Relaxed structures: Im-3m Na(110) on P-62m Pt2Ge(10-10)

6 cells of Na(110) on 3 of Pt2Ge(10-10), with [1-1-1] along [0001]; the film is strained by −1.8% and −2.1% in the plane and +1.7% along its normal. The learned potential PET-MAD placed the film on the substrate, for up to three pairs of terminations. DFT then relaxed up to 6 Å on each side of the interface, with the rest of the substrate held and the rest of the film rigid, and the same atoms of each slab alone.

The interface (Ge18Na24Pt36), relaxed in r2SCAN+rVV10:
78
Lattice="3.548 0 0 0 20.1345 0 0 0 34.56" pbc="T T F"
Ge 1.739 6.393 6.731
Ge 1.739 13.105 6.731
Ge 1.739 19.816 6.731
Pt 3.512 1.505 6.75
Pt 3.512 8.217 6.75
Pt 3.512 14.928 6.75
Pt 1.738 3.821 7.088
Pt 1.738 10.533 7.088
Pt 1.738 17.244 7.088
Pt 3.51 5.72 8.427
Pt 3.51 12.432 8.427
Pt 3.51 19.143 8.427
Ge 3.515 3.205 8.701
Ge 3.515 9.917 8.701
Ge 3.515 16.628 8.701
Pt 1.736 1.286 8.88
Pt 1.736 7.998 8.88
Pt 1.736 14.709 8.88
Pt 1.739 4.239 10.33
Pt 1.739 10.95 10.33
Pt 1.739 17.662 10.33
Ge 1.851 6.584 10.76
Ge 1.851 13.296 10.76
Ge 1.851 20.007 10.76
Pt 3.529 2.062 10.968
Pt 3.529 8.774 10.968
Pt 3.529 15.485 10.968
Pt 0.044 5.486 12.215
Pt 0.038 12.186 12.219
Pt 0.038 18.901 12.213
Ge 1.617 16.647 12.545
Ge 1.571 3.24 12.551
Ge 1.557 9.955 12.555
Pt 1.836 0.887 13.021
Pt 1.841 7.606 13.024
Pt 1.829 14.293 13.028
Pt 1.853 4.795 14.332
Pt 1.844 11.5 14.345
Pt 1.835 18.208 14.329
Ge 0.073 6.629 14.641
Pt 0.054 15.89 14.643
Ge 0.063 20.044 14.634
Pt 0.066 2.473 14.651
Pt 0.065 9.182 14.675
Ge 0.06 13.333 14.654
Pt 1.845 0.646 16.273
Pt 1.852 7.349 16.292
Pt 1.837 14.071 16.295
Ge 1.844 3.168 16.454
Ge 1.837 9.871 16.48
Ge 1.822 16.59 16.454
Pt 0.078 4.9 16.559
Pt 0.063 11.603 16.57
Pt 0.049 18.32 16.554
Na 0.077 1.772 18.445
Na 0.081 8.448 18.479
Na 0.047 15.23 18.471
Na 1.885 5.387 18.78
Na 1.84 12.156 18.791
Na 1.809 18.873 18.762
Na 0.48 3.639 21.817
Na 2.948 10.323 21.819
Na 1.757 16.989 21.829
Na 2.927 0.272 21.889
Na 1.629 7.037 21.904
Na 0.487 13.687 21.897
Na 1.703 1.948 24.858
Na 2.886 5.304 24.858
Na 0.521 8.66 24.858
Na 1.703 12.015 24.858
Na 2.886 15.371 24.858
Na 0.521 18.727 24.858
Na 2.886 0.274 27.864
Na 0.521 3.63 27.864
Na 1.704 6.986 27.864
Na 2.886 10.342 27.864
Na 0.521 13.697 27.864
Na 1.704 17.053 27.864

The strained slab of Im-3m Na(110) alone (Na24), relaxed in r2SCAN+rVV10:
24
Lattice="3.548 0 0 0 20.1345 0 0 0 22.4" pbc="T T F"
Na 1.7 1.957 6.689
Na 2.883 5.313 6.689
Na 0.517 8.669 6.689
Na 1.7 12.024 6.689
Na 2.883 15.38 6.689
Na 0.517 18.736 6.689
Na 2.883 0.279 9.698
Na 0.517 3.635 9.698
Na 1.7 6.991 9.698
Na 2.883 10.347 9.698
Na 0.517 13.702 9.698
Na 1.7 17.058 9.698
Na 1.701 1.952 12.704
Na 2.884 5.308 12.704
Na 0.518 8.663 12.704
Na 1.701 12.019 12.704
Na 2.884 15.375 12.704
Na 0.518 18.731 12.704
Na 2.884 0.278 15.711
Na 0.519 3.634 15.711
Na 1.701 6.989 15.711
Na 2.884 10.345 15.711
Na 0.519 13.701 15.711
Na 1.701 17.057 15.711
